Relaxed point defects in Na4AgCl6 (Cc)

Each is one defect in a periodic cell, named by the atoms that it adds and removes. Nearby atoms may have rearranged, and its site needn't be the most stable one. Unless it was free, the lattice is the bulk crystal's, which may come from another functional.

One Ag vacancy (Ag7Cl48Na32, net moment 1 μB), relaxed in r2SCAN+rVV10:
87
Lattice="0 -13.4336 0 11.8091 6.7168 0.1294 -0.8385 -20.1504 12.7492" pbc="T T T"
Na 5.851 -8.954 0.067
Na 11.781 -5.518 0.188
Cl 1.947 -10.952 1.244
Cl 5.847 -11.315 1.271
Cl 5.755 -4.524 1.321
Cl 11.686 -7.939 1.362
Cl 2.062 -4.344 1.388
Cl 7.971 -1.077 1.421
Cl 11.622 -1.119 1.405
Cl 7.937 -7.789 1.492
Cl 3.703 -7.581 1.578
Cl 9.576 -4.269 1.622
Cl 9.623 2.464 1.62
Na 7.538 -12.285 3.043
Na 1.608 -8.991 2.98
Ag 3.579 -5.598 3.038
Na 1.379 -15.781 3.108
Ag 9.471 -8.976 3.105
Na 7.478 -5.594 3.087
Ag 9.526 -2.225 3.053
Cl 5.543 -14.206 4.016
Cl 4.497 -12.309 4.331
Cl 3.389 -17.083 4.565
Cl 9.363 -13.701 4.609
Cl 9.308 -7.026 4.641
Cl 1.502 -6.845 4.612
Cl 5.335 -6.574 4.591
Cl 11.221 -3.234 4.61
Cl 1.313 -13.72 4.678
Cl 11.126 -10.048 4.664
Cl 7.394 -3.481 4.672
Cl 7.347 -10.274 4.758
Cl 3.395 -10.189 4.774
Na 3.407 -14.573 5.998
Na 1.344 -11.445 5.956
Na 1.379 -18.08 6.099
Na 7.268 -8.006 6.117
Na 3.454 -7.813 6.128
Na 9.373 -4.565 6.08
Na 7.401 -14.733 6.163
Na 9.329 -11.322 6.158
Na 5.399 -17.898 6.444
Na 11.346 -14.595 6.478
Na 11.271 -7.921 6.573
Na 5.399 -11.113 6.705
Cl 5.314 -15.505 7.631
Cl 5.32 -22.183 7.788
Cl 7.495 -19.073 7.847
Cl 1.61 -15.749 7.824
Cl 11.223 -12.271 7.793
Cl 11.208 -5.512 7.758
Cl 1.593 -22.388 7.873
Cl 3.238 -12.516 7.928
Cl 7.495 -12.407 7.884
Cl 3.263 -19.185 7.991
Cl 9.181 -15.886 7.985
Cl 9.138 -9.188 7.999
Na 1.174 -24.648 9.365
Na 1.178 -17.953 9.444
Ag 9.074 -17.927 9.428
Ag 3.185 -14.539 9.396
Ag 3.168 -21.234 9.453
Na 7.096 -21.235 9.499
Na 7.071 -14.578 9.466
Ag 9.105 -11.225 9.458
Cl 4.94 -26.972 10.934
Cl 3.046 -16.47 10.927
Cl 1.087 -26.719 11.001
Cl 10.821 -23.635 10.951
Cl 7.043 -23.415 11.015
Cl 3.033 -23.238 10.974
Cl 4.873 -20.256 11.028
Cl 8.964 -19.883 10.983
Cl 10.792 -16.925 10.959
Cl 7 -16.67 11.032
Cl 8.964 -13.178 11.018
Cl 1.16 -20.034 11.11
Na 0.84 -22.344 12.288
Na 0.944 -28.942 12.434
Na 3.069 -25.689 12.425
Na 6.908 -25.616 12.499
Na 9.014 -22.334 12.472
Na 6.935 -18.875 12.466
Na 8.948 -15.6 12.481
Na 3.01 -18.781 12.552
Na 5.164 -22.458 12.651
Na 10.932 -18.976 12.868
